Relaxed structures from a DFT study of these cases:
- Mg in place of one Ta atom in the top plane of the Ta(110) surface
- Mg in place of one Ta atom 2.2 Å below the Ta(110) surface
- Mg in place of one Ta atom 4.6 Å below the Ta(110) surface

They can include metastable forms, forms that only their symmetry keeps from distorting, and reference structures, such as a clean host or a free molecule. Many lattices were held, and may come from another functional. Learned potentials proposed many of the starting structures, and made any amorphous part.

A slab (1 Mg and 47 Ta atoms), relaxed in rev-vdW-DF2 with the first 16 atoms held:
48
Lattice="8.0841 0 0 -2.6947 7.6218 0 0 0 25.2" pbc="T T F"
Ta 4.042 0 5.5
Ta 6.737 0.953 5.5
Ta 1.347 1.906 5.5
Ta 4.042 2.858 5.5
Ta -1.347 3.811 5.5
Ta 1.347 4.764 5.5
Ta 4.042 5.716 5.5
Ta -1.347 6.669 5.5
Ta 0 0 7.834
Ta 2.695 0.953 7.834
Ta 5.389 1.906 7.834
Ta 0 2.858 7.834
Ta 2.695 3.811 7.834
Ta 5.389 4.764 7.834
Ta 0 5.716 7.834
Ta 2.695 6.669 7.834
Ta 4.038 0.004 10.145
Ta 4.047 5.714 10.146
Ta 6.734 0.949 10.151
Ta 1.342 1.91 10.157
Ta 4.042 2.859 10.158
Ta -1.342 3.808 10.157
Ta 1.351 4.769 10.151
Ta -1.347 6.67 10.158
Ta -0.002 0.012 12.501
Ta 2.688 0.959 12.487
Ta 5.401 1.908 12.501
Ta 0.001 2.86 12.545
Ta 2.685 3.811 12.501
Ta 5.398 4.76 12.487
Ta 0.003 5.707 12.501
Ta 2.695 6.671 12.469
Ta 4.031 0.011 14.821
Ta 4.043 2.86 14.787
Ta 4.055 5.71 14.821
Ta -1.347 6.671 14.787
Ta 6.721 0.932 14.856
Ta 1.347 1.908 14.858
Ta -1.345 3.812 14.858
Ta 1.365 4.789 14.856
Ta 5.274 1.878 17.03
Ta 2.811 3.844 17.03
Ta -0.009 5.838 17.03
Ta 5.4 7.505 17.03
Ta 2.673 0.971 17.07
Ta 5.413 4.75 17.07
Ta 2.695 6.672 17.103
Mg 0.001 2.86 17.485

A slab (1 Mg and 47 Ta atoms), relaxed in rev-vdW-DF2 with the first 16 atoms held:
48
Lattice="8.0841 0 0 -2.6947 7.6218 0 0 0 25.2" pbc="T T F"
Ta 4.042 0 5.5
Ta 6.737 0.953 5.5
Ta 1.347 1.906 5.5
Ta 4.042 2.858 5.5
Ta -1.347 3.811 5.5
Ta 1.347 4.764 5.5
Ta 4.042 5.716 5.5
Ta -1.347 6.669 5.5
Ta 0 0 7.834
Ta 2.695 0.953 7.834
Ta 5.389 1.906 7.834
Ta 0 2.858 7.834
Ta 2.695 3.811 7.834
Ta 5.389 4.764 7.834
Ta 0 5.716 7.834
Ta 2.695 6.669 7.834
Ta 1.346 1.904 10.144
Ta 6.722 3.82 10.145
Ta 4.041 5.715 10.141
Ta 1.361 7.611 10.145
Ta 6.742 0.959 10.162
Ta 4.035 2.85 10.162
Ta 1.342 4.755 10.162
Ta -1.343 6.676 10.161
Ta 2.712 0.937 12.438
Ta -0.021 2.87 12.438
Ta 0.001 0.002 12.501
Ta 5.388 1.904 12.504
Ta 2.691 3.806 12.501
Ta 5.387 4.763 12.51
Ta -0.001 5.714 12.504
Ta 2.695 6.666 12.51
Ta 4.036 0.001 14.825
Mg 1.346 1.904 14.815
Ta -1.345 3.806 14.825
Ta 4.041 5.715 14.848
Ta 6.71 0.951 14.856
Ta 4.066 2.856 14.856
Ta 1.337 4.786 14.856
Ta -1.34 6.644 14.856
Ta 0.01 0.014 17.084
Ta 2.745 0.915 17.113
Ta 5.388 1.904 17.106
Ta -0.052 2.893 17.113
Ta 2.682 3.793 17.084
Ta 5.386 4.764 17.058
Ta -0.001 5.715 17.106
Ta 2.696 6.667 17.058

A slab (1 Mg and 47 Ta atoms), relaxed in rev-vdW-DF2 with the first 16 atoms held:
48
Lattice="8.0841 0 0 -2.6947 7.6218 0 0 0 25.2" pbc="T T F"
Ta 4.042 0 5.5
Ta 6.737 0.953 5.5
Ta 1.347 1.906 5.5
Ta 4.042 2.858 5.5
Ta -1.347 3.811 5.5
Ta 1.347 4.764 5.5
Ta 4.042 5.716 5.5
Ta -1.347 6.669 5.5
Ta 0 0 7.834
Ta 2.695 0.953 7.834
Ta 5.389 1.906 7.834
Ta 0 2.858 7.834
Ta 2.695 3.811 7.834
Ta 5.389 4.764 7.834
Ta 0 5.716 7.834
Ta 2.695 6.669 7.834
Ta 6.758 0.937 10.109
Ta 4.02 2.873 10.109
Ta 1.347 1.905 10.152
Ta -1.347 3.812 10.155
Ta 1.348 4.762 10.17
Ta 4.041 5.715 10.152
Ta -1.349 6.669 10.17
Ta 1.346 7.619 10.155
Ta 8.073 0.005 12.504
Ta 2.634 0.943 12.504
Mg 5.388 1.904 12.515
Ta 0.057 2.865 12.504
Ta 2.703 3.802 12.504
Ta 5.376 4.82 12.504
Ta -0.002 5.715 12.508
Ta 2.705 6.609 12.504
Ta 1.345 1.903 14.842
Ta 6.733 3.807 14.835
Ta 1.346 4.76 14.832
Ta 4.04 5.714 14.842
Ta -1.351 6.667 14.832
Ta 1.346 7.621 14.835
Ta 6.752 0.938 14.913
Ta 4.022 2.868 14.913
Ta 2.701 0.951 17.077
Ta 5.387 1.903 17.096
Ta -0.012 2.854 17.077
Ta 2.66 3.831 17.107
Ta 5.389 4.752 17.077
Ta -0.003 5.713 17.104
Ta 2.69 6.675 17.077
Ta -2.665 7.596 17.107
